Relaxed point defects in GeSSe (P21/c)

Each is one defect in a periodic cell, named by the atoms that it adds and removes. Nearby atoms may have rearranged, and its site needn't be the most stable one. Unless it was free, the lattice is the bulk crystal's, which may come from another functional.

One interstitial Ge atom (Ge33S32Se32, charge +4), loosely relaxed in r2SCAN+rVV10:
97
Lattice="6.931 0 11.7737 7.1705 0 -11.7226 0 16.3042 0" pbc="T T T"
Se 7.652 13.435 -10.735
S 8.223 7.594 -9.396
Ge 6.005 7.93 -9.327
Ge 5.925 13.785 -9.115
Ge 8.336 5.579 -8.442
Ge 8.342 16.108 -8.268
S 6.128 15.766 -8.111
S 5.846 12.246 -7.524
S 9.467 14.306 -7.424
Se 5.151 8.605 -7.201
Se 8.925 1.716 -7.016
Se 6.598 5.213 -6.899
Se 5.322 14.542 -4.786
Se 4.075 11.001 -4.683
Se 7.701 11.028 -4.747
Se 11.134 10.991 -4.671
S 4.881 1.964 -4.518
Se 9.017 7.675 -4.421
S 8.324 4.048 -4.217
Ge 5.965 0.235 -3.617
S 8.173 0.494 -3.635
S 4.631 5.347 -3.439
S 11.689 5.319 -3.347
Ge 2.417 5.687 -3.29
Ge 5.914 10.533 -3.334
Ge 9.487 5.68 -3.208
Ge 2.311 11.323 -3.127
Ge 9.399 11.395 -3.119
Ge 4.746 3.253 -2.701
Ge 4.475 14.094 -2.659
Ge 8.254 2.505 -2.628
Ge 11.799 3.21 -2.629
Ge 11.704 13.86 -2.535
S 9.486 13.491 -2.382
Ge 8.222 8.282 -2.279
S 5.969 8.668 -2.186
S 2.45 13.374 -2.172
S 6.093 12.427 -1.891
S 12.812 12.166 -1.552
S 2.175 9.976 -1.392
Se 5.111 15.981 -1.437
S 9.232 10.069 -1.345
Se 12.198 15.828 -1.319
Se 2.979 2.792 -1.192
Se 10.031 2.727 -1.12
Se 6.454 2.824 -1.127
Se 1.603 6.3 -1.148
Se 8.67 6.325 -1.062
Ge 5.719 12.119 0.298
Se 5.456 9.949 1.052
Se 7.5 13.62 1.139
Se 4.036 13.783 1.071
Se 12.446 9.871 1.168
Se 11 13.605 1.194
Se 1.946 0.438 1.294
Se 8.983 0.474 1.407
S 11.83 6.198 1.543
S 1.257 4.089 1.631
S 4.939 6.521 1.631
S 8.413 4.121 1.652
S 4.643 2.843 2.279
Ge 2.427 2.409 2.537
S 11.763 2.737 2.47
Ge 9.562 2.433 2.62
Ge 2.124 12.965 2.567
S 8.279 7.672 2.657
Ge 9.371 13.026 2.784
Ge 5.739 14.077 2.793
Ge 4.618 4.869 3.106
S 2.397 10.844 3.107
Ge 4.622 10.653 3.215
Ge 11.859 4.817 3.281
Ge 8.483 5.535 3.324
Ge 6.163 7.442 3.279
Ge 11.658 10.539 3.289
S 9.413 10.947 3.462
S 5.865 16.069 3.649
Ge 8.147 16.249 3.559
S 5.678 12.374 4.202
S 8.931 14.339 4.504
Se 3.002 5.299 4.749
Se 6.417 5.432 4.698
Se 5.051 8.91 4.743
Se 8.731 1.861 4.783
Se 10.127 5.136 4.901
Se 7.558 11.087 7.035
Se 5.306 14.483 7.04
S 4.732 1.875 7.317
Se 8.893 7.674 7.262
S 8.153 4.056 7.506
S 8.041 0.502 8.142
Ge 5.831 0.149 8.247
Ge 5.769 10.679 8.534
Ge 8.101 2.519 9.111
Ge 8.021 8.243 9.398
S 5.814 8.642 9.431
Se 6.345 2.834 10.658

One interstitial Ge atom (Ge33S32Se32, charge +2), loosely relaxed in r2SCAN+rVV10:
97
Lattice="6.931 0 11.7737 7.1705 0 -11.7226 0 16.3042 0" pbc="T T T"
Se 7.814 13.519 -10.527
S 8.282 7.704 -9.512
Ge 6.043 8.085 -9.405
Ge 6.019 13.833 -9.016
Ge 8.331 5.749 -8.479
Ge 8.295 16.182 -8.109
S 6.087 15.848 -8.024
S 5.938 12.299 -7.417
Se 5.257 8.66 -7.245
S 9.427 14.489 -7.179
Se 8.856 1.905 -6.971
Se 6.559 5.292 -7.026
Se 7.691 10.999 -4.71
Se 11.15 10.997 -4.681
Se 5.295 14.498 -4.713
Se 4.104 10.853 -4.638
Se 8.989 7.69 -4.477
S 4.726 1.93 -4.374
S 8.186 4.072 -4.221
S 8.047 0.519 -3.64
Ge 5.841 0.139 -3.495
S 11.621 5.267 -3.507
Ge 2.193 5.571 -3.379
Ge 9.424 5.699 -3.276
Ge 5.932 10.667 -3.174
Ge 2.368 11.262 -3.09
Ge 9.392 11.373 -3.127
S 4.387 5.371 -2.891
Ge 11.705 3.187 -2.732
Ge 8.157 2.517 -2.645
Ge 4.681 3.175 -2.566
Ge 4.615 13.813 -2.538
Ge 11.658 13.825 -2.496
Ge 8.224 8.303 -2.305
S 2.433 13.332 -2.274
S 9.462 13.448 -2.316
S 6.018 8.673 -2.168
S 5.872 12.217 -1.586
S 12.889 12.201 -1.542
Se 0.944 6.05 -1.361
S 9.352 10.006 -1.376
S 2.224 9.84 -1.343
Se 5.072 15.814 -1.333
Se 12.109 15.829 -1.314
Se 9.978 2.737 -1.183
Se 2.861 2.519 -1.091
Se 8.717 6.324 -1.105
Se 6.419 2.83 -1.04
Ge 2.954 4.955 0.022
Se 5.553 10.113 1.249
Se 12.505 10.065 1.187
Se 7.695 13.503 1.153
Se 4.115 13.58 1.219
Se 11.181 13.585 1.237
Se 9.01 0.502 1.345
Se 1.902 0.457 1.423
S 11.907 6.349 1.406
S 4.988 6.478 1.493
S 1.157 4.125 1.61
S 8.331 4.176 1.611
S 4.551 3.058 2.171
S 11.697 2.899 2.356
S 8.273 7.71 2.391
Ge 9.493 2.485 2.541
Ge 6.094 8.198 2.497
Ge 2.43 2.431 2.589
Ge 9.401 13.128 2.734
Ge 5.929 13.859 2.685
Ge 2.369 13.152 2.762
Ge 11.775 4.976 3.147
Ge 4.764 5.066 3.193
Ge 8.252 5.65 3.264
Ge 11.706 10.667 3.346
Ge 4.702 10.726 3.382
S 9.501 11.033 3.493
S 2.489 11.058 3.518
Ge 8.218 16.2 3.511
S 6.001 15.89 3.616
S 5.872 12.378 4.339
S 9.286 14.483 4.489
Se 5.19 8.748 4.613
Se 8.767 1.857 4.703
Se 2.972 5.415 4.692
Se 10.062 5.38 4.739
Se 6.468 5.273 4.78
Se 7.605 10.904 7.08
Se 5.246 14.421 7.055
S 4.745 1.834 7.25
Se 8.778 7.601 7.27
S 8.289 3.792 7.39
Ge 5.741 0.076 8.246
S 7.981 0.376 8.188
Ge 5.751 10.713 8.542
Ge 7.99 2.387 9.085
Ge 7.93 8.293 9.392
S 5.741 8.669 9.483
Se 6.259 2.846 10.595

One interstitial Ge atom (Ge33S32Se32, charge +3, atomic moments summing to 0.7 μB), relaxed in r2SCAN+rVV10:
97
Lattice="6.931 0 11.7737 7.1705 0 -11.7226 0 16.3042 0" pbc="T T T"
Se 7.719 13.44 -10.704
S 8.241 7.637 -9.33
Ge 6.017 7.966 -9.309
Ge 5.961 13.783 -9.135
Ge 8.345 5.61 -8.4
Ge 8.285 16.135 -8.233
S 6.078 15.766 -8.12
S 5.854 12.25 -7.538
S 9.413 14.372 -7.349
Se 5.108 8.64 -7.211
Se 8.825 1.764 -6.993
Se 6.593 5.252 -6.869
Se 7.729 10.996 -4.857
Se 4.052 11.006 -4.768
Se 5.347 14.56 -4.81
Se 11.154 11.016 -4.718
S 4.87 1.959 -4.477
Se 9.053 7.665 -4.448
S 8.322 4.052 -4.192
Ge 5.958 0.221 -3.591
S 8.167 0.509 -3.614
S 4.622 5.34 -3.391
Ge 5.918 10.568 -3.441
S 11.696 5.317 -3.32
Ge 2.409 5.686 -3.268
Ge 9.494 5.687 -3.198
Ge 2.322 11.34 -3.175
Ge 9.384 11.403 -3.2
Ge 4.739 3.241 -2.659
Ge 4.53 14.02 -2.681
Ge 8.243 2.513 -2.598
Ge 11.797 3.202 -2.616
Ge 11.695 13.86 -2.568
S 9.473 13.493 -2.446
Ge 8.193 8.298 -2.335
S 5.952 8.682 -2.305
S 2.455 13.393 -2.254
S 6.059 12.353 -1.948
S 12.815 12.177 -1.58
S 2.18 9.997 -1.432
S 9.193 10.096 -1.41
Se 5.124 15.908 -1.426
Se 12.178 15.825 -1.344
Se 2.971 2.766 -1.157
Se 10.033 2.722 -1.103
Se 6.451 2.825 -1.088
Se 1.577 6.331 -1.141
Se 8.648 6.365 -1.075
Ge 5.816 11.904 0.35
Se 5.207 9.687 1.089
Se 4.062 13.738 1.134
Se 12.459 9.887 1.162
Se 11.069 13.596 1.161
Se 7.636 13.717 1.16
Se 1.885 0.459 1.327
Se 8.989 0.489 1.443
S 11.869 6.218 1.554
S 4.865 6.416 1.627
S 1.269 4.144 1.652
S 8.432 4.138 1.661
S 4.61 2.76 2.368
S 11.771 2.767 2.512
Ge 2.372 2.421 2.568
Ge 9.567 2.449 2.645
S 8.21 7.678 2.602
Ge 2.201 13.038 2.62
Ge 9.398 13.114 2.749
Ge 5.83 14.006 2.756
Ge 4.622 4.805 3.151
Ge 6.083 7.459 3.204
Ge 4.576 10.585 3.221
Ge 11.861 4.851 3.302
Ge 8.455 5.565 3.323
Ge 11.632 10.576 3.267
S 2.369 10.927 3.272
S 9.405 11.007 3.397
Ge 8.183 16.237 3.604
S 5.922 15.967 3.722
S 5.81 12.251 4.119
S 9.118 14.399 4.531
Se 6.415 5.445 4.696
Se 8.727 1.883 4.803
Se 3.005 5.287 4.79
Se 4.988 8.842 4.759
Se 10.116 5.205 4.898
Se 7.563 11.085 6.994
Se 5.325 14.486 7.017
S 4.739 1.89 7.314
Se 8.907 7.661 7.257
S 8.153 4.049 7.532
S 8.042 0.501 8.149
Ge 5.83 0.149 8.232
Ge 5.777 10.7 8.498
Ge 8.1 2.509 9.134
Ge 8.021 8.265 9.377
S 5.815 8.661 9.395
Se 6.338 2.819 10.676

One interstitial Ge atom (Ge33S32Se32, charge +1, atomic moments summing to 0.7 μB), loosely relaxed in r2SCAN+rVV10:
97
Lattice="6.931 0 11.7737 7.1705 0 -11.7226 0 16.3042 0" pbc="T T T"
Se 7.806 13.497 -10.536
S 8.308 7.71 -9.465
Ge 6.068 8.072 -9.408
Ge 6.009 13.821 -9.032
Ge 8.371 5.724 -8.486
S 6.084 15.84 -8.055
Ge 8.289 16.194 -8.132
S 5.922 12.301 -7.419
Se 5.239 8.64 -7.256
S 9.407 14.492 -7.195
Se 6.57 5.246 -7.072
Se 8.819 1.911 -6.994
Se 4.041 10.925 -4.662
Se 7.656 11.005 -4.741
Se 5.375 14.495 -4.704
Se 11.129 11.033 -4.629
Se 9.009 7.704 -4.476
S 4.793 1.9 -4.39
S 8.226 4.093 -4.218
S 8.117 0.545 -3.625
Ge 5.918 0.134 -3.488
S 11.654 5.306 -3.45
Ge 2.228 5.602 -3.418
Ge 9.45 5.723 -3.262
Ge 5.877 10.66 -3.229
Ge 9.326 11.398 -3.134
Ge 2.382 11.316 -3.001
S 4.438 5.322 -2.896
Ge 11.732 3.217 -2.697
Ge 8.191 2.547 -2.632
Ge 4.712 3.135 -2.572
Ge 4.645 13.827 -2.541
Ge 11.574 13.87 -2.488
Ge 8.178 8.312 -2.328
S 5.965 8.649 -2.256
S 2.443 13.44 -2.336
S 9.378 13.479 -2.333
S 12.806 8.718 -2.059
S 5.841 12.179 -1.604
S 12.805 12.285 -1.492
Se 1.066 6.103 -1.375
S 9.238 10.046 -1.374
S 2.331 9.892 -1.329
Se 5.158 15.806 -1.327
Se 12.035 15.877 -1.319
Se 2.91 2.446 -1.109
Se 9.989 2.799 -1.15
Se 8.687 6.348 -1.111
Se 6.448 2.809 -1.03
Ge 2.999 5 -0.176
Se 12.503 10.056 1.189
Se 7.68 13.467 1.163
Se 4.109 13.55 1.222
Se 11.152 13.585 1.242
Se 8.981 0.492 1.333
Se 5.523 10.076 1.279
Se 1.921 0.467 1.419
S 11.967 6.333 1.368
S 4.951 6.442 1.52
S 1.252 4.147 1.58
S 8.304 4.178 1.635
S 11.688 2.858 2.281
S 4.622 2.96 2.306
S 8.248 7.708 2.417
Ge 9.485 2.478 2.522
Ge 6.059 8.155 2.532
Ge 2.458 2.447 2.583
Ge 9.389 13.114 2.749
Ge 5.917 13.835 2.695
Ge 2.354 13.141 2.76
Ge 11.793 4.934 3.085
Ge 4.774 5.011 3.219
Ge 8.266 5.651 3.297
Ge 11.705 10.652 3.345
Ge 4.689 10.704 3.411
S 9.498 11.021 3.506
S 2.478 11.057 3.545
Ge 8.205 16.197 3.504
S 5.989 15.873 3.613
S 5.868 12.36 4.354
S 9.267 14.483 4.493
Se 8.767 1.857 4.69
Se 2.986 5.39 4.722
Se 10.123 5.379 4.708
Se 5.175 8.736 4.653
Se 6.474 5.307 4.808
Se 8.898 7.436 6.987
Se 5.194 14.439 7.069
S 4.714 1.875 7.267
Se 7.553 10.78 7.26
S 8.314 3.77 7.415
Ge 5.701 0.105 8.249
S 7.94 0.365 8.198
Ge 5.638 10.693 8.694
Ge 8.014 2.38 9.109
Ge 7.919 8.458 9.142
Se 6.275 2.839 10.619

S in place of one Ge atom (Ge31S33Se32, charge +2), loosely relaxed in r2SCAN+rVV10:
96
Lattice="6.931 0 11.7737 7.1705 0 -11.7226 0 16.3042 0" pbc="T T T"
Se 7.805 13.494 -10.622
S 8.269 7.674 -9.372
Ge 6.061 8.036 -9.34
Ge 6.035 13.877 -9.112
Ge 8.326 5.648 -8.437
Ge 8.32 16.219 -8.187
S 6.107 15.869 -8.112
S 5.85 12.347 -7.516
S 9.379 14.462 -7.266
Se 5.152 8.712 -7.247
Se 8.842 1.867 -6.962
Se 6.533 5.311 -6.936
Se 7.729 11.03 -4.78
Se 4.103 10.826 -4.719
Se 11.205 11.332 -4.669
Se 5.466 14.441 -4.72
Se 9.188 7.68 -4.52
S 4.753 1.798 -4.416
S 8.332 4.057 -4.247
S 8.12 0.54 -3.607
Ge 5.919 0.107 -3.494
S 11.755 5.172 -3.471
S 4.537 5.261 -3.432
Ge 2.341 5.644 -3.277
Ge 9.556 5.676 -3.29
Ge 5.927 10.607 -3.269
Ge 2.391 11.313 -3.157
Ge 9.234 11.475 -3.055
Ge 4.68 3.173 -2.676
Ge 8.166 2.546 -2.632
Ge 4.719 13.79 -2.566
Ge 11.776 3.195 -2.485
Ge 8.304 8.272 -2.391
S 2.516 13.388 -2.367
Ge 11.574 13.715 -2.41
S 6.092 8.592 -2.325
S 9.362 13.486 -2.136
S 5.88 12.103 -1.631
S 12.818 12.113 -1.466
S 2.122 9.953 -1.423
S 9.426 9.995 -1.444
Se 12.184 15.818 -1.444
Se 5.159 15.765 -1.333
Se 2.995 2.691 -1.064
Se 9.954 2.736 -1.096
Se 6.408 2.879 -1.099
Se 1.51 6.297 -1.149
Se 8.812 6.337 -1.14
Se 13.43 2.764 -0.877
Se 5.427 9.974 1.105
Se 4.095 13.558 1.141
Se 7.654 13.586 1.055
Se 11.202 13.719 1.103
Se 12.582 9.981 1.156
Se 1.98 0.517 1.393
Se 8.9 0.568 1.377
S 4.851 6.306 1.438
S 11.893 6.315 1.489
S 1.261 4.147 1.651
S 8.261 4.188 1.662
S 8.152 7.713 2.327
S 4.655 2.875 2.447
Ge 5.936 8.04 2.364
S 11.627 2.875 2.48
Ge 2.451 2.5 2.609
Ge 9.417 2.522 2.621
Ge 9.396 13.198 2.587
Ge 5.897 13.83 2.615
Ge 2.346 13.139 2.68
Ge 4.733 4.97 3.206
Ge 11.762 4.965 3.249
Ge 4.646 10.63 3.238
Ge 11.69 10.668 3.242
S 9.484 11.067 3.227
Ge 8.213 5.698 3.289
S 2.456 11.052 3.455
Ge 8.139 16.214 3.53
S 5.94 15.795 3.674
S 5.917 12.236 4.168
S 9.296 14.483 4.392
Se 5.092 8.68 4.499
Se 2.977 5.387 4.744
Se 8.624 1.865 4.761
Se 6.425 5.365 4.798
Se 10.001 5.401 4.778
Se 7.605 11.032 7.013
Se 4.77 13.555 6.963
Se 8.837 7.595 7.23
S 4.857 1.726 7.463
S 8.086 3.933 7.602
S 5.875 0.12 8.219
S 7.876 0.487 8.355
Ge 5.885 10.679 8.574
Ge 8.057 2.586 9.342
S 5.752 8.612 9.337
Ge 7.992 8.235 9.352

S in place of one Ge atom (Ge31S33Se32, charge +1, atomic moments summing to 0.7 μB), relaxed in r2SCAN+rVV10:
96
Lattice="6.931 0 11.7737 7.1705 0 -11.7226 0 16.3042 0" pbc="T T T"
Se 7.774 13.468 -10.588
S 8.234 7.665 -9.395
Ge 6.024 8.015 -9.318
Ge 6.015 13.807 -9.051
Ge 8.304 5.631 -8.472
Ge 8.3 16.195 -8.195
S 6.09 15.818 -8.084
S 5.908 12.275 -7.447
S 9.393 14.458 -7.262
Se 5.18 8.648 -7.184
Se 8.805 1.863 -6.997
Se 6.519 5.292 -6.961
Se 4.119 10.878 -4.694
Se 7.76 11.087 -4.736
Se 5.446 14.456 -4.713
Se 11.222 11.469 -4.641
Se 9.173 7.682 -4.544
S 4.803 1.844 -4.441
S 8.321 4.058 -4.262
S 8.136 0.525 -3.629
Ge 5.933 0.131 -3.512
S 11.755 5.207 -3.516
S 4.603 5.303 -3.384
Ge 2.398 5.679 -3.287
Ge 9.568 5.672 -3.322
Ge 5.95 10.655 -3.248
Ge 2.391 11.355 -3.141
Ge 9.283 11.516 -3.016
Ge 11.802 3.138 -2.689
Ge 4.719 3.193 -2.674
Ge 8.21 2.534 -2.649
Ge 4.711 13.822 -2.551
Ge 8.324 8.282 -2.409
S 2.508 13.429 -2.351
S 6.114 8.638 -2.31
Ge 11.609 13.794 -2.206
S 9.378 13.477 -2.029
S 5.867 12.138 -1.603
S 9.478 9.972 -1.456
S 2.131 9.98 -1.416
S 12.825 12.073 -1.393
Se 5.182 15.799 -1.343
Se 2.974 2.684 -1.152
Se 10.034 2.727 -1.18
Se 1.508 6.318 -1.178
Se 8.818 6.337 -1.17
Se 6.449 2.859 -1.11
Se 12.142 15.703 -1.046
Se 5.423 9.989 1.146
Se 7.665 13.476 1.144
Se 12.464 9.972 1.228
Se 4.076 13.53 1.151
Se 11.126 13.578 1.252
Se 1.929 0.494 1.372
Se 8.951 0.497 1.383
S 4.81 6.33 1.429
S 11.865 6.308 1.482
S 1.213 4.14 1.608
S 8.299 4.166 1.602
S 8.13 7.68 2.314
S 4.603 2.874 2.389
S 11.644 2.851 2.447
Ge 5.92 8.034 2.38
Ge 2.399 2.489 2.566
Ge 9.434 2.49 2.577
Ge 5.871 13.821 2.635
Ge 2.326 13.115 2.695
Ge 9.345 13.12 2.763
Ge 11.746 4.937 3.226
Ge 4.701 4.958 3.171
Ge 8.2 5.649 3.249
Ge 4.633 10.631 3.282
Ge 11.66 10.624 3.36
S 2.435 11.027 3.471
S 9.454 11.019 3.505
Ge 8.121 16.206 3.532
S 5.909 15.821 3.62
S 5.848 12.266 4.229
Se 5.093 8.67 4.522
S 9.202 14.481 4.508
Se 8.616 1.883 4.721
Se 2.953 5.375 4.715
Se 6.409 5.315 4.754
Se 9.986 5.378 4.75
Se 7.604 11.079 7.035
Se 4.798 13.733 7.145
S 4.836 1.761 7.225
Se 8.915 7.648 7.232
S 8.184 4.015 7.505
S 7.925 0.575 7.912
S 5.91 0.23 8.079
Ge 5.871 10.731 8.594
Ge 8.116 2.515 9.13
Ge 8.013 8.267 9.335
S 5.775 8.632 9.29
Se 6.319 2.735 10.623

Se in place of one Ge atom (Ge31S32Se33, charge +2), loosely relaxed in r2SCAN+rVV10:
96
Lattice="6.931 0 11.7737 7.1705 0 -11.7226 0 16.3042 0" pbc="T T T"
Se 7.793 13.486 -10.627
S 8.279 7.691 -9.356
Ge 6.069 8.042 -9.331
Ge 6.018 13.866 -9.12
Ge 8.329 5.662 -8.422
Ge 8.283 16.227 -8.201
S 6.073 15.868 -8.136
S 5.854 12.347 -7.512
S 9.34 14.473 -7.266
Se 5.165 8.711 -7.234
Se 8.804 1.867 -6.967
Se 6.535 5.317 -6.924
Se 7.698 11.015 -4.776
Se 4.076 10.855 -4.728
Se 5.437 14.444 -4.723
Se 11.164 11.238 -4.643
Se 9.178 7.695 -4.485
S 4.727 1.806 -4.405
S 8.38 4.057 -4.249
S 8.1 0.541 -3.651
Ge 5.901 0.111 -3.501
S 11.768 5.229 -3.394
S 4.596 5.28 -3.44
Ge 2.401 5.671 -3.269
Ge 9.56 5.688 -3.256
Ge 5.889 10.606 -3.269
Ge 2.371 11.327 -3.152
Ge 9.188 11.456 -3.039
Ge 4.712 3.194 -2.67
Ge 8.197 2.533 -2.648
Ge 4.694 13.794 -2.567
Ge 11.806 3.201 -2.509
Ge 11.542 13.684 -2.453
Ge 8.249 8.267 -2.368
S 2.487 13.405 -2.369
S 6.036 8.583 -2.339
S 9.335 13.481 -2.15
S 5.846 12.101 -1.63
S 12.771 12.097 -1.468
Se 12.206 15.793 -1.542
S 2.142 9.979 -1.405
S 9.344 10.001 -1.403
Se 5.155 15.766 -1.335
Se 9.999 2.66 -1.124
Se 3.018 2.759 -1.055
Se 6.447 2.87 -1.109
Se 1.583 6.309 -1.13
Se 8.761 6.333 -1.118
Se 13.466 2.728 -0.918
Se 5.405 9.96 1.1
Se 7.651 13.575 1.069
Se 11.18 13.688 1.109
Se 12.573 9.987 1.171
Se 4.086 13.571 1.156
Se 1.965 0.528 1.389
Se 8.917 0.557 1.39
S 4.838 6.294 1.45
S 11.909 6.319 1.491
S 1.26 4.165 1.663
S 8.274 4.176 1.661
S 8.143 7.706 2.325
Ge 5.927 8.031 2.365
S 4.641 2.867 2.473
S 11.644 2.881 2.481
Ge 2.434 2.506 2.615
Ge 9.436 2.518 2.624
Ge 9.389 13.179 2.606
Ge 5.894 13.828 2.625
Ge 2.329 13.146 2.684
Ge 4.731 4.964 3.223
Ge 4.632 10.625 3.232
Ge 11.77 4.973 3.252
Ge 8.218 5.689 3.285
Ge 11.687 10.665 3.261
S 9.478 11.055 3.269
S 2.446 11.062 3.469
Ge 8.152 16.21 3.543
S 5.949 15.789 3.698
S 5.921 12.217 4.16
S 9.295 14.472 4.408
Se 5.079 8.677 4.496
Se 8.647 1.862 4.769
Se 2.979 5.397 4.759
Se 6.435 5.361 4.801
Se 10.006 5.41 4.778
Se 4.7 13.452 6.914
Se 7.577 11.013 7.03
S 4.918 1.898 7.341
Se 8.868 7.624 7.255
S 8.123 3.988 7.6
Se 5.95 0.07 8.012
S 8.078 0.521 8.307
Ge 5.867 10.641 8.599
Ge 8.11 2.601 9.31
Ge 8.028 8.244 9.385
S 5.78 8.588 9.395

Se in place of one Ge atom (Ge31S32Se33, charge +1, atomic moments summing to 0.6 μB), loosely relaxed in r2SCAN+rVV10:
96
Lattice="6.931 0 11.7737 7.1705 0 -11.7226 0 16.3042 0" pbc="T T T"
Se 7.774 13.45 -10.59
S 8.23 7.655 -9.392
Ge 6.02 8.005 -9.313
Ge 6.012 13.786 -9.051
Ge 8.298 5.618 -8.477
Ge 8.288 16.19 -8.218
S 6.081 15.806 -8.106
S 5.909 12.264 -7.436
S 9.387 14.465 -7.273
Se 5.178 8.625 -7.173
Se 8.797 1.856 -7.018
Se 6.513 5.264 -6.969
Se 4.103 10.905 -4.692
Se 7.735 11.082 -4.724
Se 5.453 14.481 -4.691
Se 11.194 11.387 -4.624
Se 9.118 7.681 -4.548
S 4.841 1.865 -4.429
S 8.341 4.054 -4.265
S 8.157 0.532 -3.586
Ge 5.952 0.148 -3.485
S 11.749 5.296 -3.475
S 4.622 5.322 -3.408
Ge 2.416 5.69 -3.306
Ge 9.55 5.69 -3.318
Ge 5.922 10.669 -3.234
Ge 2.383 11.373 -3.132
Ge 9.261 11.478 -3.006
Ge 4.748 3.222 -2.669
Ge 11.818 3.212 -2.695
Ge 8.24 2.55 -2.631
Ge 4.706 13.842 -2.535
Ge 8.282 8.276 -2.405
S 6.075 8.647 -2.306
S 2.505 13.443 -2.33
Ge 11.586 13.748 -2.246
S 9.364 13.45 -2.041
S 5.861 12.152 -1.587
S 9.458 9.943 -1.446
S 2.137 9.981 -1.418
S 12.82 12.067 -1.392
Se 5.17 15.823 -1.326
Se 10.066 2.771 -1.168
Se 1.526 6.323 -1.197
Se 8.77 6.33 -1.169
Se 12.147 15.709 -1.183
Se 2.996 2.762 -1.145
Se 6.474 2.89 -1.101
Se 5.416 9.978 1.152
Se 12.458 9.964 1.24
Se 4.085 13.529 1.166
Se 7.666 13.473 1.16
Se 11.126 13.567 1.245
Se 1.915 0.491 1.348
Se 8.942 0.491 1.375
S 4.8 6.321 1.424
S 11.866 6.303 1.471
S 1.208 4.137 1.595
S 8.285 4.155 1.602
S 8.121 7.661 2.318
S 11.641 2.843 2.422
S 4.595 2.867 2.374
Ge 5.913 8.021 2.379
Ge 2.392 2.481 2.545
Ge 9.433 2.48 2.567
Ge 2.327 13.107 2.696
Ge 5.875 13.812 2.656
Ge 9.356 13.11 2.767
Ge 4.696 4.948 3.166
Ge 11.743 4.926 3.209
Ge 8.193 5.632 3.254
Ge 4.632 10.617 3.292
Ge 11.66 10.608 3.377
S 2.438 11.024 3.486
S 9.456 11.014 3.523
Ge 8.131 16.198 3.531
S 5.922 15.812 3.64
S 5.85 12.248 4.242
Se 5.092 8.649 4.525
S 9.23 14.484 4.505
Se 8.635 1.875 4.718
Se 2.945 5.353 4.711
Se 9.988 5.357 4.742
Se 6.4 5.289 4.756
Se 7.596 11.102 7.041
Se 4.772 13.68 7.103
S 4.773 1.887 7.203
Se 8.933 7.66 7.216
S 8.196 4.036 7.486
S 8.092 0.577 7.982
Se 5.9 0.196 8.135
Ge 5.874 10.715 8.597
Ge 8.158 2.54 9.117
Ge 8.028 8.271 9.32
S 5.787 8.619 9.288
Se 6.347 2.78 10.601

Ge in place of one S atom (Ge33S31Se32, charge -2), loosely relaxed in r2SCAN+rVV10:
96
Lattice="6.931 0 11.7737 7.1705 0 -11.7226 0 16.3042 0" pbc="T T T"
Se 7.745 13.421 -10.669
Ge 6.099 8.082 -9.484
Ge 5.974 13.795 -9.144
Ge 8.41 5.744 -8.68
Ge 8.306 16.172 -8.253
S 6.091 15.828 -8.217
S 5.874 12.296 -7.527
Se 5.228 8.698 -7.273
S 9.346 14.413 -7.309
Se 6.647 5.33 -7.06
Se 8.812 1.808 -7.023
Se 7.644 10.889 -4.797
Se 4.019 10.774 -4.695
Se 11.114 10.965 -4.714
Se 5.718 14.374 -4.735
S 5.168 1.734 -4.553
Se 9.073 7.614 -4.491
S 8.43 3.97 -4.215
S 4.666 5.129 -3.625
Ge 6.197 0.048 -3.518
S 8.405 0.452 -3.476
S 11.777 5.34 -3.336
Ge 9.559 5.651 -3.253
Ge 5.865 10.543 -3.276
Ge 9.325 11.328 -3.202
Ge 2.327 11.392 -3.151
Ge 4.842 3.12 -2.823
Ge 2.457 5.406 -2.678
Ge 8.337 2.496 -2.552
Ge 11.871 3.235 -2.599
S 2.59 13.53 -2.552
Ge 4.813 13.769 -2.626
Ge 11.536 13.875 -2.594
Ge 8.193 8.231 -2.371
S 9.338 13.422 -2.432
S 5.971 8.524 -2.333
S 5.843 12.042 -1.636
S 12.747 12.278 -1.605
Se 3.096 2.364 -1.388
S 9.227 9.993 -1.43
Se 5.354 15.708 -1.386
Se 12.028 15.853 -1.391
S 2.067 10.295 -1.248
Se 6.487 2.765 -1.125
Se 8.715 6.297 -1.127
Se 10.102 2.872 -1.049
Se 1.088 6.811 -0.235
Se 12.183 10.029 1.109
Se 4.058 13.493 1.105
Se 7.642 13.455 1.118
Se 5.401 9.948 1.174
Se 11.051 13.621 1.196
Se 2.044 0.446 1.358
Se 8.972 0.558 1.409
S 1.303 4.032 1.545
S 4.843 6.266 1.488
S 11.724 6.355 1.479
S 8.252 4.185 1.709
Ge 1.418 8.011 1.895
S 8.125 7.694 2.368
Ge 5.912 8.002 2.425
S 4.686 2.831 2.465
Ge 2.469 2.459 2.561
S 11.626 2.915 2.554
Ge 2.289 13.095 2.635
Ge 5.845 13.789 2.604
Ge 9.432 2.531 2.66
Ge 9.329 13.129 2.746
Ge 4.732 4.917 3.268
Ge 11.761 5.055 3.259
Ge 4.596 10.618 3.3
Ge 11.607 10.621 3.298
Ge 8.242 5.68 3.357
S 2.391 11.021 3.443
S 5.889 15.819 3.536
Ge 8.106 16.226 3.528
S 9.405 11.071 3.564
S 5.743 12.299 4.249
Se 5.046 8.656 4.548
S 9.158 14.489 4.497
Se 2.907 5.247 4.712
Se 8.569 1.867 4.781
Se 6.429 5.347 4.841
Se 10.025 5.441 4.85
Se 7.531 11.128 7.037
Se 5.081 14.511 6.96
S 4.633 1.931 7.317
S 8.175 4.007 7.502
Se 8.93 7.547 7.861
S 7.892 0.369 8.04
Ge 5.685 0.146 8.173
Ge 5.743 10.735 8.522
Ge 8.138 2.413 8.963
S 5.759 8.777 9.537
Ge 7.988 8.39 9.815
Se 6.438 2.745 10.62
